Relaxed structures from a DFT study of interstitial O next to interstitial O in In2O3 (Ia-3)

They can include metastable forms, forms that only their symmetry keeps from distorting, and reference structures, such as a clean host or a free molecule. Many lattices were held, and may come from another functional. Learned potentials proposed many of the starting structures, and made any amorphous part.

A supercell with the defect (32 In and 50 O atoms), relaxed in r2SCAN:
82
Lattice="0 10.157 0 0 0 -10.157 -10.157 0 0" pbc="T T T"
In -10.133 5.116 -10.132
In -10.072 10.126 -10.082
In -5.063 10.058 -10.06
In -2.367 2.322 -9.951
O -6.497 1.321 -9.199
O -8.719 6.429 -9.177
O -1.421 8.812 -9.157
O -3.617 3.79 -9.108
O -3.702 0.989 -8.759
O -9.171 3.653 -8.81
O -6.399 4.104 -8.752
O -4.118 6.512 -8.839
O -6.074 8.704 -8.793
O -0.881 1.404 -8.733
O -1.334 6.06 -8.715
O -8.789 9.156 -8.705
In -5.067 2.545 -7.97
In -0.007 7.619 -7.942
In -7.285 0.007 -7.609
In -7.946 5.079 -7.629
In -2.884 5.109 -7.596
In -2.181 10.153 -7.593
In -5.082 7.607 -7.283
In -10.129 2.561 -7.224
O -8.829 0.958 -6.5
O -6.054 1.43 -6.456
O -1.343 4.115 -6.513
O -6.428 6.062 -6.518
O -3.747 9.189 -6.531
O -4.125 3.653 -6.416
O -9.181 6.515 -6.423
O -0.956 8.746 -6.401
O -8.724 3.764 -6.051
O -3.66 6.433 -6.068
O -6.519 8.816 -6.058
O -1.427 1.35 -6.013
In -7.613 2.197 -5.121
In -2.544 2.894 -5.067
In -5.086 5.106 -5.114
In -0.01 5.118 -5.103
In -7.633 7.295 -5.077
In -2.535 7.939 -5.105
In -5.108 10.155 -5.116
In -0.025 0.028 -5.021
O -3.731 1.357 -4.183
O -6.546 3.789 -4.176
O -1.438 6.411 -4.114
O -8.748 8.837 -4.094
O -9.126 1.473 -3.77
O -0.949 3.719 -3.772
O -6.058 6.517 -3.753
O -4.172 8.673 -3.803
O -6.442 0.974 -3.702
O -3.734 4.174 -3.726
O -8.824 6.066 -3.657
O -1.382 9.115 -3.672
In -5.137 2.625 -3.026
In -0.016 7.618 -2.878
In -2.998 10.067 -2.667
In -7.265 5.118 -2.555
In -7.951 0.02 -2.538
In -2.191 5.049 -2.532
O -1.361 1.272 -2.351
In -10.002 2.712 -2.279
In -5.092 7.59 -2.192
O -4.464 1.113 -1.544
O -3.736 2.398 -1.376
O -6.108 3.655 -1.397
O -8.77 4.193 -1.398
O -3.728 6.004 -1.433
O -6.432 9.178 -1.416
O -0.971 6.51 -1.336
O -9.187 8.739 -1.335
O -1.622 0.618 -1.04
O -8.791 1.37 -0.975
O -6.483 6.409 -0.961
O -3.69 8.753 -0.986
O -1.308 3.752 -0.933
In -7.604 2.88 -0.003
In -5.049 5.026 -0.038
In -2.535 7.27 0.001
In -7.613 7.942 -0.017

A supercell with the defect (32 In and 50 O atoms), relaxed in HSE06:
82
Lattice="0 10.157 0 0 0 -10.157 -10.157 0 0" pbc="T T T"
In -2.533 7.273 -10.155
In -10.13 5.115 -10.136
In -10.072 10.125 -10.075
In -5.068 10.054 -10.063
In -2.371 2.327 -9.953
O -6.498 1.32 -9.193
O -8.718 6.427 -9.173
O -3.616 3.792 -9.106
O -1.419 8.811 -9.148
O -3.707 0.992 -8.759
O -9.161 3.657 -8.813
O -6.396 4.096 -8.756
O -4.109 6.514 -8.837
O -6.077 8.702 -8.795
O -0.889 1.409 -8.73
O -1.328 6.063 -8.716
O -8.79 9.153 -8.702
In -5.067 2.545 -7.969
In -0.006 7.618 -7.939
In -7.286 0.008 -7.608
In -7.942 5.079 -7.63
In -2.879 5.109 -7.597
In -2.185 10.154 -7.593
In -5.081 7.607 -7.285
In -10.128 2.564 -7.227
O -8.828 0.967 -6.5
O -6.06 1.43 -6.456
O -1.34 4.112 -6.511
O -6.425 6.066 -6.52
O -3.749 9.184 -6.53
O -4.119 3.656 -6.419
O -9.175 6.516 -6.421
O -0.963 8.747 -6.402
O -8.725 3.766 -6.057
O -3.659 6.431 -6.073
O -6.52 8.818 -6.062
O -1.428 1.35 -6.016
In -5.11 0 -5.116
In -7.615 2.199 -5.119
In -2.545 2.894 -5.07
In -5.086 5.105 -5.116
In -0.009 5.12 -5.101
In -7.633 7.298 -5.076
In -2.535 7.939 -5.107
In -0.022 0.028 -5.028
O -3.737 1.358 -4.181
O -6.542 3.787 -4.174
O -1.436 6.415 -4.109
O -8.751 8.84 -4.089
O -9.127 1.474 -3.772
O -0.956 3.728 -3.77
O -6.064 6.515 -3.755
O -4.168 8.675 -3.802
O -6.444 0.981 -3.704
O -3.734 4.17 -3.73
O -8.824 6.075 -3.658
O -1.381 9.116 -3.68
In -5.135 2.626 -3.023
In -0.017 7.621 -2.875
In -2.993 10.062 -2.673
In -7.266 5.117 -2.557
In -7.951 0.02 -2.538
In -2.194 5.054 -2.533
O -1.363 1.259 -2.324
In -10.011 2.707 -2.285
In -5.093 7.588 -2.193
O -4.442 1.098 -1.542
O -3.765 2.369 -1.355
O -6.109 3.659 -1.398
O -8.772 4.183 -1.405
O -3.73 6.004 -1.431
O -6.437 9.168 -1.415
O -0.977 6.511 -1.335
O -9.183 8.74 -1.331
O -1.61 0.636 -1.033
O -8.793 1.368 -0.98
O -6.483 6.407 -0.968
O -3.694 8.746 -0.99
O -1.306 3.754 -0.935
In -7.603 2.878 -0.007
In -5.05 5.032 -0.034
In -7.613 7.939 -0.017

A supercell with the defect (32 In and 50 O atoms), relaxed in PBEsol:
82
Lattice="0 10.157 0 0 0 -10.157 -10.157 0 0" pbc="T T T"
In -2.535 7.271 -10.155
In -10.134 5.115 -10.13
In -10.068 10.126 -10.081
In -5.06 10.057 -10.059
In -2.365 2.32 -9.949
O -6.492 1.322 -9.197
O -8.72 6.43 -9.174
O -1.419 8.812 -9.156
O -3.617 3.789 -9.107
O -3.702 0.991 -8.756
O -9.166 3.654 -8.81
O -6.398 4.101 -8.756
O -4.116 6.51 -8.839
O -6.078 8.704 -8.794
O -0.877 1.401 -8.732
O -1.334 6.062 -8.716
O -8.788 9.153 -8.705
In -5.066 2.545 -7.971
In -0.007 7.619 -7.942
In -7.284 0.01 -7.61
In -7.946 5.078 -7.629
In -2.884 5.11 -7.596
In -2.179 10.153 -7.592
In -5.082 7.607 -7.284
In -10.128 2.563 -7.223
O -8.829 0.96 -6.497
O -6.056 1.429 -6.456
O -1.343 4.114 -6.511
O -6.429 6.066 -6.518
O -3.746 9.186 -6.529
O -4.124 3.657 -6.416
O -9.178 6.513 -6.424
O -0.956 8.749 -6.401
O -8.726 3.765 -6.052
O -3.662 6.432 -6.07
O -6.519 8.816 -6.062
O -1.425 1.352 -6.015
In -7.614 2.196 -5.12
In -2.545 2.897 -5.069
In -5.089 5.107 -5.115
In -0.01 5.119 -5.101
In -7.635 7.296 -5.077
In -2.535 7.939 -5.108
In -5.109 10.155 -5.118
In -0.025 0.03 -5.021
O -3.733 1.359 -4.184
O -6.549 3.792 -4.18
O -1.438 6.412 -4.11
O -8.751 8.837 -4.09
O -9.126 1.472 -3.768
O -0.954 3.72 -3.77
O -6.063 6.516 -3.754
O -4.177 8.668 -3.808
O -6.441 0.977 -3.704
O -3.734 4.175 -3.727
O -8.825 6.071 -3.659
O -1.384 9.115 -3.678
In -5.137 2.629 -3.03
In -0.017 7.619 -2.878
In -3.002 10.064 -2.675
In -7.266 5.118 -2.556
In -7.95 0.02 -2.538
In -2.19 5.05 -2.53
O -1.359 1.259 -2.343
In -10.006 2.71 -2.277
In -5.093 7.589 -2.191
O -4.453 1.112 -1.545
O -3.749 2.396 -1.363
O -6.108 3.658 -1.4
O -8.771 4.191 -1.394
O -3.727 6.007 -1.431
O -6.43 9.176 -1.414
O -0.974 6.508 -1.335
O -9.182 8.741 -1.337
O -1.621 0.619 -1.035
O -8.788 1.369 -0.977
O -6.481 6.407 -0.962
O -3.69 8.753 -0.991
O -1.309 3.752 -0.934
In -7.602 2.88 -0.005
In -5.047 5.025 -0.038
In -7.612 7.942 -0.019

A supercell with the defect (32 In and 50 O atoms), relaxed in RPBE:
82
Lattice="0 10.157 0 0 0 -10.157 -10.157 0 0" pbc="T T T"
In -2.534 7.269 -10.154
In -10.132 5.12 -10.124
In -10.064 10.124 -10.085
In -5.053 10.052 -10.052
In -2.353 2.314 -9.947
O -6.5 1.313 -9.203
O -8.707 6.426 -9.173
O -1.43 8.817 -9.16
O -3.602 3.791 -9.111
O -9.17 3.641 -8.813
O -4.122 6.517 -8.848
O -6.076 8.691 -8.798
O -3.698 0.988 -8.75
O -0.861 1.401 -8.737
O -6.39 4.104 -8.745
O -1.328 6.06 -8.701
O -8.791 9.153 -8.695
In -5.062 2.544 -7.974
In -0.006 7.622 -7.941
In -7.285 0.011 -7.611
In -7.945 5.076 -7.629
In -2.886 5.112 -7.594
In -2.175 10.152 -7.589
In -5.083 7.605 -7.284
In -10.127 2.563 -7.218
O -8.838 0.95 -6.504
O -6.051 1.439 -6.455
O -1.339 4.117 -6.522
O -6.425 6.062 -6.528
O -3.753 9.189 -6.545
O -4.128 3.645 -6.411
O -9.182 6.523 -6.418
O -0.95 8.74 -6.391
O -3.654 6.429 -6.065
O -6.532 8.82 -6.061
O -1.437 1.348 -6.012
O -8.716 3.771 -6.046
In -7.614 2.193 -5.126
In -2.545 2.899 -5.066
In -5.091 5.108 -5.117
In -0.013 5.122 -5.104
In -7.638 7.297 -5.077
In -2.535 7.942 -5.106
In -5.111 10.151 -5.123
In -0.03 0.033 -5.01
O -3.727 1.352 -4.194
O -6.565 3.8 -4.187
O -1.452 6.405 -4.111
O -8.743 8.843 -4.092
O -9.125 1.484 -3.77
O -0.946 3.71 -3.776
O -6.061 6.528 -3.76
O -4.185 8.656 -3.815
O -6.438 0.969 -3.701
O -3.741 4.183 -3.72
O -1.385 9.116 -3.662
O -8.833 6.065 -3.648
In -5.143 2.628 -3.04
In -0.019 7.618 -2.877
In -3.015 10.067 -2.672
In -7.263 5.122 -2.557
In -7.948 0.02 -2.536
In -2.187 5.045 -2.527
O -1.359 1.274 -2.368
In -9.992 2.719 -2.271
In -5.093 7.588 -2.189
O -4.478 1.135 -1.539
O -3.737 2.423 -1.369
O -6.11 3.645 -1.4
O -8.769 4.208 -1.392
O -3.731 6.005 -1.443
O -6.421 9.181 -1.423
O -0.969 6.518 -1.326
O -9.184 8.729 -1.332
O -1.622 0.603 -1.054
O -8.779 1.366 -0.974
O -6.487 6.4 -0.955
O -3.681 8.76 -0.987
O -1.309 3.756 -0.928
In -7.599 2.879 -0.001
In -5.043 5.017 -0.044
In -7.61 7.941 -0.02
